Relaxed structures from a DFT study of gaseous VOCl3; name: trichlorooxovanadium

They can include metastable forms and fragments. An ion may have rearranged or come apart. Learned potentials proposed many of the starting structures.

The cation of VOCl3 (3 Cl, 1 O and 1 V atoms, charge +1, doublet), relaxed in ωB97X-D3(BJ):
5
pbc="F F F"
V 0.214 -0.141 0.122
O 0.509 -1.627 0.097
Cl -0.43 0.612 -1.838
Cl 1.633 0.882 1.228
Cl -1.925 0.274 0.39

The anion of VOCl3 (3 Cl, 1 O and 1 V atoms, charge -1, doublet), relaxed in ωB97X-D3(BJ):
5
pbc="F F F"
V -0.162 0.098 -0.068
O -1.017 1.389 -0.249
Cl 1.684 0.709 1.084
Cl -1.145 -1.457 1.24
Cl 0.639 -0.739 -2.006
